Relaxed structures from a DFT study of the asymmetric 55.9° tilt grain boundary about [110], (-1 1 11)/(-7 7 5) in CsCl-type NiAl

They can include metastable forms and reference structures, such as a clean host or a free molecule. Learned potentials proposed many of the starting structures, and made any amorphous part.

A form of the boundary (190 Al and 190 Ni atoms), relaxed in r2SCAN:
380
Lattice="4.05 0 -0.0016 2.025 22.4582 0.0132 0.0079 -2.1947 49.6346" pbc="T T T"
Ni 3.038 21.452 0.134
Al 1.012 9.214 0.241
Ni 5.062 19.445 0.409
Al 3.038 7.204 0.49
Al 1.012 5.199 0.748
Ni 3.038 17.44 0.671
Ni 5.062 15.438 0.93
Al 3.037 3.199 1.007
Ni 3.037 13.423 1.174
Al 1.012 1.186 1.278
Ni 5.062 11.405 1.413
Al 5.063 21.633 1.559
Ni 3.037 9.394 1.65
Al 3.037 19.628 1.834
Ni 1.013 7.39 1.908
Al 5.062 17.625 2.101
Ni 3.037 5.386 2.177
Al 3.037 15.619 2.35
Ni 1.012 3.37 2.428
Al 5.062 13.599 2.588
Ni 3.037 1.369 2.684
Al 3.037 11.584 2.827
Ni 3.037 21.827 2.97
Al 1.012 9.574 3.074
Al 3.037 7.576 3.328
Ni 5.062 19.824 3.263
Ni 3.037 17.812 3.538
Al 1.012 5.567 3.579
Al 3.037 3.556 3.838
Ni 5.062 15.782 3.777
Ni 3.037 13.766 3.995
Al 1.012 1.552 4.125
Ni 5.062 11.755 4.242
Al 5.062 22.026 4.409
Ni 3.037 9.764 4.491
Al 3.037 20.023 4.674
Ni 1.012 7.762 4.757
Al 5.062 17.977 4.932
Ni 3.037 5.738 4.989
Al 3.037 15.955 5.186
Ni 1.012 3.738 5.255
Al 5.062 13.924 5.425
Ni 3.037 1.768 5.539
Al 3.037 11.941 5.674
Ni 1.012 -0.218 5.863
Al 1.012 9.94 5.915
Ni 5.062 20.211 6.092
Al 3.037 7.927 6.156
Ni 3.037 18.17 6.342
Al 1.012 5.928 6.391
Ni 5.062 16.076 6.602
Al 3.036 3.937 6.691
Ni 3.036 14.101 6.85
Al 1.012 1.991 6.995
Ni 5.062 12.096 7.123
Al 3.037 -0.008 7.271
Ni 3.037 10.128 7.334
Al 3.037 20.41 7.488
Ni 1.012 8.118 7.566
Al 5.062 18.293 7.696
Ni 3.036 6.052 7.798
Al 3.036 16.291 8.029
Ni 1.011 4.182 8.148
Al 5.062 14.221 8.279
Ni 3.037 2.332 8.499
Al 3.037 12.267 8.571
Ni 1.012 0.217 8.663
Al 1.012 10.271 8.775
Ni 5.061 20.508 8.909
Al 3.037 8.257 8.96
Ni 3.036 18.535 9.026
Al 1.011 6.336 9.156
Ni 5.061 16.304 9.381
Al 1.011 2.481 9.81
Ni 3.036 14.51 9.776
Ni 5.062 12.443 9.994
Al 3.037 0.356 10.068
Al 3.037 4.572 10.063
Ni 3.036 10.332 10.23
Ni 1.012 8.403 10.323
Al 3.036 20.908 10.262
Al 5.061 18.373 10.357
Al 5.061 14.641 11.164
Al 3.036 16.57 11.309
Ni 1.011 0.791 11.364
Ni 3.036 2.451 11.395
Ni 1.01 5.778 11.382
Al 3.037 12.533 11.399
Ni 3.036 18.921 11.502
Al 3.036 7.188 11.632
Al 1.011 10.596 11.591
Al 5.061 20.222 12.025
Al 1.011 3.473 12.349
Ni 1.011 8.287 12.699
Ni 5.061 12.89 12.733
Ni 3.036 21.269 12.724
Ni 3.036 4.855 12.806
Ni 3.037 14.55 12.764
Ni 5.061 17.795 12.787
Al 3.036 0.278 12.906
Al 3.036 9.597 13.132
Al 1.011 6.072 13.712
Al 3.036 19.111 13.745
Ni 1.011 1.364 13.753
Al 5.061 15.451 13.791
Ni 5.061 10.748 13.985
Al 3.036 2.707 14.145
Al 3.036 12.221 14.22
Ni 3.037 7.363 14.255
Ni 3.037 16.777 14.279
Ni 5.061 20.494 14.378
Ni 1.01 3.898 14.837
Al 1.011 8.623 15.044
Al 3.036 21.729 14.999
Ni 5.06 13.331 15.151
Al 5.061 18.119 15.24
Ni 3.036 0.57 15.473
Al 3.035 5.193 15.455
Ni 3.036 9.984 15.616
Al 3.035 14.668 15.581
Al 1.01 1.799 16.125
Ni 1.01 6.453 16.134
Ni 3.035 19.516 16.061
Al 5.061 11.217 16.314
Ni 5.06 15.911 16.279
Ni 3.035 3.052 16.705
Al 5.06 20.791 16.728
Al 3.035 7.752 16.775
Ni 3.036 12.518 16.843
Al 3.035 17.211 16.949
Al 1.01 4.312 17.33
Ni 1.009 -0.379 17.364
Ni 1.009 9.041 17.445
Al 5.06 13.777 17.523
Ni 5.06 18.507 17.675
Al 3.034 0.883 17.932
Ni 3.035 5.576 17.963
Al 3.034 10.321 18.082
Ni 3.034 15.047 18.139
Al 3.034 19.822 18.44
Ni 1.01 2.139 18.559
Al 1.009 6.854 18.608
Ni 5.059 11.599 18.723
Al 5.059 16.319 18.783
Ni 5.059 21.14 19.117
Al 3.034 3.416 19.17
Ni 3.033 8.13 19.253
Al 3.034 12.867 19.333
Ni 3.034 17.585 19.457
Al 1.009 -0.048 19.757
Ni 1.009 4.675 19.801
Al 1.009 9.409 19.898
Ni 5.059 14.135 19.975
Al 5.059 18.887 20.144
Ni 3.034 1.237 20.372
Al 3.034 5.956 20.432
Ni 3.033 10.685 20.542
Al 3.034 15.41 20.615
Ni 3.034 20.186 20.851
Al 1.008 2.507 21.006
Ni 1.009 7.229 21.079
Al 5.058 11.96 21.175
Ni 5.058 16.683 21.26
Al 5.058 21.482 21.519
Ni 3.033 3.781 21.628
Al 3.033 8.506 21.713
Ni 3.033 13.234 21.8
Al 3.033 17.968 21.924
Ni 1.008 0.316 22.178
Al 1.008 5.052 22.266
Ni 1.008 9.778 22.361
Al 5.058 14.505 22.446
Ni 5.058 19.255 22.59
Al 3.033 1.596 22.813
Ni 3.033 6.329 22.895
Al 3.032 11.057 22.998
Ni 3.032 15.782 23.079
Al 3.033 20.549 23.272
Ni 1.008 2.873 23.454
Al 1.008 7.598 23.542
Ni 5.057 12.328 23.635
Al 5.057 17.055 23.728
Ni 3.032 -0.613 23.943
Al 3.032 4.149 24.09
Ni 3.032 8.875 24.174
Al 3.032 13.602 24.27
Ni 3.032 18.333 24.373
Al 1.007 0.675 24.603
Ni 1.007 5.42 24.727
Al 5.057 10.147 24.816
Ni 5.057 14.875 24.909
Al 5.057 19.62 25.033
Ni 3.032 1.961 25.263
Al 3.032 6.692 25.366
Ni 3.032 11.42 25.462
Al 3.031 16.146 25.546
Ni 3.031 20.907 25.693
Al 1.007 3.239 25.908
Ni 1.006 7.967 26.001
Al 5.056 12.697 26.094
Ni 5.056 17.422 26.182
Al 3.031 -0.254 26.364
Ni 3.031 4.512 26.557
Al 3.031 9.237 26.638
Ni 3.031 13.965 26.741
Al 3.031 18.699 26.823
Ni 1.006 1.04 27.046
Al 1.006 5.789 27.19
Ni 5.056 10.516 27.275
Al 5.056 15.242 27.37
Ni 5.056 19.978 27.458
Al 3.031 2.327 27.712
Ni 3.031 7.06 27.836
Al 3.03 11.789 27.923
Ni 3.031 16.513 28.008
Al 1.006 -1.188 28.117
Ni 1.005 3.612 28.376
Al 1.006 8.335 28.461
Ni 5.055 13.066 28.557
Al 5.055 17.788 28.63
Ni 3.03 0.109 28.785
Al 3.03 4.885 29.021
Ni 3.031 9.609 29.094
Al 3.03 14.338 29.204
Ni 3.03 19.058 29.264
Al 1.005 1.408 29.492
Ni 1.005 6.159 29.661
Al 5.055 10.885 29.738
Ni 5.055 15.619 29.835
Al 5.055 20.342 29.879
Ni 3.03 2.709 30.179
Al 3.03 7.428 30.303
Ni 3.03 12.164 30.383
Ni 1.005 -0.845 30.519
Al 3.029 16.879 30.466
Al 1.004 3.976 30.853
Ni 1.005 8.696 30.913
Al 5.055 13.441 31.028
Ni 5.054 18.156 31.077
Al 3.029 0.472 31.196
Ni 3.029 5.247 31.496
Al 3.029 9.974 31.554
Ni 3.029 14.718 31.673
Al 3.029 19.411 31.704
Ni 1.004 1.787 31.961
Al 1.004 6.517 32.113
Ni 5.054 11.254 32.191
Al 5.054 15.982 32.306
Ni 5.054 20.673 32.272
Al 3.029 3.083 32.687
Ni 3.028 7.776 32.793
Al 1.004 -0.497 32.908
Al 3.029 12.542 32.861
Ni 3.029 17.242 32.931
Al 1.003 9.077 33.322
Ni 1.003 4.383 33.357
Ni 5.054 13.841 33.502
Al 5.053 18.495 33.511
Ni 3.029 0.779 33.575
Ni 3.028 10.31 34.02
Al 3.028 5.627 34.055
Al 3.028 15.101 34.181
Ni 3.028 19.724 34.163
Al 1.003 2.176 34.396
Ni 1.003 6.964 34.485
Al 3.028 -1.435 34.637
Al 5.053 11.671 34.592
Ni 5.053 16.397 34.799
Ni 1.003 -0.2 35.258
Ni 3.027 3.517 35.357
Al 3.028 8.073 35.416
Ni 3.027 12.931 35.381
Al 3.028 17.588 35.491
Ni 5.053 9.546 35.649
Al 1.002 4.843 35.845
Al 3.027 1.184 35.891
Al 5.052 14.223 35.924
Ni 5.053 18.93 35.883
Al 3.028 10.697 36.504
Al 3.028 20.016 36.73
Ni 1.003 2.5 36.849
Ni 3.027 15.439 36.83
Ni 3.028 -0.975 36.912
Ni 3.027 5.745 36.872
Ni 1.003 7.404 36.903
Ni 5.053 12.007 36.937
Al 5.052 16.821 37.287
Al 1.003 0.073 37.611
Al 5.052 9.698 38.045
Al 3.028 13.106 38.004
Ni 3.028 1.373 38.134
Al 3.027 7.761 38.237
Ni 3.027 17.843 38.241
Al 3.027 3.724 38.327
Ni 5.053 14.517 38.254
Ni 5.052 19.503 38.272
Al 1.002 5.654 38.472
Al 1.002 1.922 39.279
Ni 5.052 11.892 39.313
Al 3.027 -0.614 39.374
Ni 3.027 9.963 39.406
Ni 1.002 7.851 39.642
Al 3.027 15.722 39.573
Al 3.027 19.939 39.568
Al 5.052 17.814 39.825
Ni 3.027 5.784 39.86
Ni 1.003 3.991 40.255
Al 5.052 13.958 40.48
Ni 3.027 1.759 40.61
Ni 1.002 -0.214 40.727
Al 3.027 12.037 40.676
Al 5.052 10.023 40.861
Ni 5.052 20.077 40.973
Al 3.027 8.027 41.065
Ni 3.027 17.962 41.137
Al 1.002 6.074 41.357
Ni 5.052 16.112 41.488
Al 3.027 4.004 41.606
Ni 3.027 14.243 41.838
Al 1.002 2.001 41.94
Al 3.027 -0.116 42.148
Ni 5.052 12.176 42.07
Ni 3.026 10.167 42.302
Al 3.027 20.302 42.365
Ni 1.002 8.198 42.513
Al 5.052 18.303 42.641
Ni 3.027 6.193 42.786
Al 3.027 16.357 42.945
Ni 1.002 4.219 43.034
Al 5.052 14.366 43.245
Ni 3.027 2.124 43.294
Ni 1.002 0.084 43.544
Al 3.027 12.368 43.48
Al 5.051 10.355 43.721
Ni 5.052 20.512 43.773
Al 3.027 8.354 43.962
Ni 3.027 18.526 44.097
Al 1.002 6.371 44.211
Ni 5.052 16.556 44.381
Al 3.027 4.34 44.45
Ni 3.027 14.556 44.647
Al 1.002 2.317 44.704
Ni 5.052 12.533 44.879
Al 3.026 0.272 44.962
Ni 3.027 10.53 45.145
Al 1.002 -1.732 45.227
Ni 1.002 8.539 45.394
Al 5.052 18.742 45.511
Ni 3.027 6.528 45.641
Al 3.027 16.738 45.797
Ni 1.002 4.513 45.859
Ni 3.027 2.482 46.098
Al 5.052 14.727 46.057
Al 3.026 12.718 46.308
Ni 1.001 0.471 46.373
Al 5.052 10.721 46.562
Ni 3.026 -1.532 46.666
Al 3.027 8.71 46.809
Al 1.001 6.695 47.048
Ni 3.027 18.926 46.952
Ni 5.052 16.924 47.208
Al 3.026 4.676 47.286
Al 1.001 2.67 47.535
Ni 3.027 14.908 47.459
Ni 5.051 12.905 47.728
Al 3.026 0.666 47.802
Ni 3.027 10.9 47.986
Al 1.001 -1.339 48.077
Ni 1.001 8.889 48.223
Al 5.051 19.108 48.358
Ni 3.026 6.871 48.462
Al 3.026 17.096 48.629
Ni 1.001 4.857 48.706
Al 5.051 15.095 48.888
Ni 3.026 2.854 48.965
Al 3.026 13.09 49.146
Ni 1.001 0.849 49.227
Al 5.051 11.081 49.395
Ni 3.026 -1.157 49.502
Al 3.045 9.034 49.635
